Relaxed structures: Cmcm Ta3N5(110) on Pm-3m Sr3BiN(100)

1 cell of Ta3N5(110) on 2 of Sr3BiN(100), with [1-10] along [001]; the film is strained by +1.4% and −4.8% in the plane and +2.2% along its normal. The learned potential PET-MAD placed the film on the substrate, for up to three pairs of terminations. DFT then relaxed up to 6 Å on each side of the interface, with the rest of the substrate held and the rest of the film rigid, and the same atoms of each slab alone.

The interface (10 Bi, 80 N, 30 Sr and 42 Ta atoms), relaxed in r2SCAN+rVV10:
162
Lattice="0 5.2091 0 -10.4183 0 0 0 0 67.2" pbc="T T F"
Sr -3.163 0.001 7.553
N -2.515 2.593 7.642
Sr -0.294 2.605 7.672
Bi -10.411 5.207 9.998
Sr -2.956 2.603 10.078
Sr -7.599 2.603 10.163
Bi -5.247 5.207 10.323
N -7.813 2.603 12.618
Sr -0.031 2.604 12.584
Sr -7.842 0 12.691
Sr -2.582 0 12.682
Sr -5.191 2.604 12.813
N -2.599 2.602 12.753
Bi -5.209 0 15.301
Bi 0 0 15.301
Sr -7.814 2.605 15.301
Sr -2.605 2.605 15.301
Sr -7.814 0 17.906
Sr -2.605 0 17.906
N -7.814 2.605 17.906
Sr -5.209 2.605 17.906
N -2.605 2.605 17.906
Sr 0 2.605 17.906
Bi -5.209 0 20.51
Bi 0 0 20.51
Sr -7.814 2.605 20.51
Sr -2.605 2.605 20.51
Sr -7.814 0 23.115
Sr -2.605 0 23.115
N -7.814 2.605 23.115
Sr -5.209 2.605 23.115
N -2.605 2.605 23.115
Sr 0 2.605 23.115
Bi -5.209 0 25.719
Bi 0 0 25.719
Sr -7.814 2.605 25.719
Sr -2.605 2.605 25.719
Sr -10.397 2.606 28.303
Sr -5.24 2.58 28.338
Sr -2.607 5.207 28.281
Sr -7.816 0.017 28.363
N -7.826 2.615 28.355
N -2.599 2.6 28.362
Bi -0.061 0.009 30.72
Bi -5.156 5.1 30.671
Sr -2.561 2.634 30.822
Sr -7.898 2.73 31.032
Sr -5.558 1.066 33.628
N -7.839 2.266 33.632
Sr -9.809 0.675 33.889
N -2.872 4.418 35.184
N -6.364 4.504 35.158
Ta -7.813 2.918 35.357
N -9.942 3.754 35.385
Ta -4.64 3.607 35.815
Ta -1.379 3.094 35.867
N -6.008 2.048 35.98
N -3.368 2.042 35.994
N -8.535 1.22 36.317
N -0.821 1.193 36.257
Ta -6.731 0.471 36.838
Ta -2.623 0.528 36.783
Ta -9.744 5.024 37.069
N -4.649 4.689 37.33
N -1.25 3.981 37.505
N -8.033 4.056 37.46
N -2.781 0.677 38.846
N -6.473 0.682 38.86
N -9.873 5.194 39.134
Ta -4.638 4.827 39.339
Ta -7.87 4.252 39.472
Ta -1.407 4.266 39.531
N -6.01 3.466 39.866
N -3.272 3.468 39.89
N -8.484 2.589 40.216
N -0.799 2.59 40.238
Ta -6.608 1.783 40.571
Ta -2.669 1.786 40.576
Ta -9.845 1.211 40.785
N -4.639 0.865 40.909
N -8.013 0.174 41.174
N -1.254 0.166 41.173
N -6.466 1.958 42.588
N -2.812 1.959 42.592
N -9.847 1.261 42.856
Ta -4.644 0.917 42.982
Ta -7.878 0.346 43.192
Ta -1.402 0.34 43.187
N -3.267 4.75 43.537
N -5.999 4.756 43.551
N -8.482 3.887 43.915
N -0.797 3.889 43.928
Ta -6.608 3.087 44.276
Ta -2.669 3.09 44.281
Ta -9.845 2.515 44.489
N -4.639 2.169 44.613
N -8.013 1.478 44.878
N -1.254 1.47 44.877
N -6.466 3.262 46.292
N -2.812 3.263 46.296
N -9.847 2.565 46.56
Ta -4.644 2.222 46.687
Ta -1.402 1.644 46.892
Ta -7.878 1.65 46.896
N -3.267 0.845 47.242
N -5.999 0.852 47.255
N -8.482 5.191 47.619
N -0.797 5.193 47.632
Ta -6.608 4.391 47.98
Ta -2.669 4.395 47.985
Ta -9.845 3.82 48.193
N -4.639 3.473 48.317
N -8.013 2.783 48.582
N -1.254 2.775 48.581
N -6.466 4.567 49.996
N -2.812 4.568 50
N -9.847 3.87 50.264
Ta -4.644 3.526 50.391
Ta -1.402 2.948 50.596
Ta -7.878 2.955 50.6
N -3.267 2.15 50.946
N -5.999 2.156 50.959
N -8.482 1.286 51.324
N -0.797 1.288 51.337
Ta -6.608 0.487 51.684
Ta -2.669 0.49 51.689
Ta -9.845 5.124 51.897
N -4.639 4.777 52.021
N -8.013 4.087 52.286
N -1.254 4.079 52.286
N -6.466 0.662 53.701
N -2.812 0.663 53.704
N -9.847 5.174 53.968
Ta -4.644 4.83 54.095
Ta -7.878 4.259 54.304
Ta -1.402 4.253 54.3
N -3.267 3.454 54.65
N -5.999 3.46 54.664
N -8.482 2.578 54.973
N -0.789 2.578 54.979
Ta -6.621 1.781 55.358
Ta -2.651 1.777 55.358
Ta -9.847 1.2 55.569
N -4.641 0.856 55.738
N -8.016 0.178 56.002
N -1.258 0.176 56
N -6.472 2.059 57.351
N -2.805 2.055 57.351
N -9.848 1.341 57.61
Ta -4.639 0.877 57.846
Ta -7.874 0.313 58.111
Ta -1.403 0.311 58.108
N -6.016 4.811 58.442
N -3.258 4.807 58.438
N -8.542 3.953 58.83
N -0.734 3.954 58.837
Ta -6.581 2.932 58.983
Ta -2.695 2.93 58.983
Ta -9.85 2.431 59.158
N -4.638 2.328 59.367
N -8.016 1.623 59.669
N -1.261 1.618 59.667

The strained slab of Cmcm Ta3N5(110) alone (70 N and 42 Ta atoms), relaxed in r2SCAN+rVV10:
112
Lattice="0 5.2091 0 -10.4183 0 0 0 0 38.4" pbc="T T F"
N -6.469 4.463 6.956
N -2.815 4.464 6.957
N -9.851 3.772 7.297
Ta -4.642 3.66 7.462
Ta -7.899 3.129 7.648
Ta -1.385 3.129 7.648
N -5.955 2.137 7.85
N -3.329 2.137 7.85
N -8.469 1.261 8.183
N -0.815 1.262 8.185
Ta -6.631 0.553 8.539
Ta -2.653 0.553 8.541
Ta -9.851 5.183 8.792
N -4.642 4.715 9.027
N -7.997 4.011 9.28
N -1.287 4.012 9.28
N -6.475 0.68 10.628
N -2.811 0.678 10.631
N -9.851 5.201 10.889
Ta -4.643 4.857 11.057
Ta -7.855 4.269 11.285
Ta -1.43 4.269 11.285
N -6.004 3.473 11.638
N -3.283 3.472 11.639
N -8.486 2.602 12.002
N -0.803 2.599 12.002
Ta -6.614 1.793 12.333
Ta -2.675 1.796 12.338
Ta -9.851 1.221 12.546
N -4.645 0.875 12.67
N -8.019 0.184 12.935
N -1.26 0.176 12.934
N -6.472 1.968 14.35
N -2.818 1.969 14.353
N -9.853 1.271 14.617
Ta -4.65 0.928 14.744
Ta -1.407 0.35 14.949
Ta -7.884 0.356 14.953
N -6.005 4.767 15.312
N -3.272 4.76 15.299
N -8.488 3.897 15.677
N -0.803 3.899 15.69
Ta -6.614 3.097 16.037
Ta -2.675 3.1 16.042
Ta -9.851 2.525 16.25
N -4.645 2.179 16.374
N -8.019 1.489 16.639
N -1.26 1.48 16.639
N -6.472 3.273 18.054
N -2.818 3.274 18.057
N -9.853 2.575 18.321
Ta -4.65 2.232 18.448
Ta -7.884 1.661 18.657
Ta -1.407 1.654 18.653
N -6.005 0.862 19.017
N -3.272 0.856 19.003
N -8.488 5.201 19.381
N -0.803 5.204 19.394
Ta -6.614 4.402 19.741
Ta -2.675 4.405 19.746
Ta -9.851 3.83 19.954
N -4.645 3.484 20.078
N -8.019 2.793 20.343
N -1.26 2.785 20.343
N -6.472 4.577 21.758
N -2.818 4.578 21.762
N -9.853 3.88 22.025
Ta -4.65 3.536 22.152
Ta -7.884 2.965 22.362
Ta -1.407 2.959 22.357
N -6.005 2.166 22.721
N -3.272 2.16 22.707
N -8.488 1.296 23.085
N -0.803 1.299 23.098
Ta -6.614 0.497 23.445
Ta -2.675 0.5 23.45
Ta -9.851 5.134 23.658
N -4.645 4.788 23.782
N -8.019 4.097 24.047
N -1.26 4.089 24.047
N -6.472 0.672 25.462
N -2.818 0.673 25.466
N -9.853 5.184 25.729
Ta -4.65 4.841 25.856
Ta -7.884 4.269 26.066
Ta -1.407 4.263 26.061
N -6.005 3.471 26.425
N -3.272 3.464 26.411
N -8.488 2.588 26.734
N -0.795 2.588 26.741
Ta -6.627 1.791 27.119
Ta -2.657 1.787 27.119
Ta -9.853 1.21 27.331
N -4.647 0.866 27.499
N -8.021 0.188 27.763
N -1.264 0.187 27.761
N -6.478 2.07 29.112
N -2.811 2.065 29.113
N -9.854 1.351 29.371
Ta -4.644 0.887 29.607
Ta -7.88 0.323 29.872
Ta -1.409 0.321 29.869
N -6.022 4.821 30.204
N -3.263 4.817 30.199
N -8.548 3.963 30.591
N -0.74 3.965 30.598
Ta -6.587 2.942 30.744
Ta -2.701 2.941 30.744
Ta -9.855 2.441 30.919
N -4.643 2.338 31.128
N -8.021 1.633 31.43
N -1.267 1.629 31.429
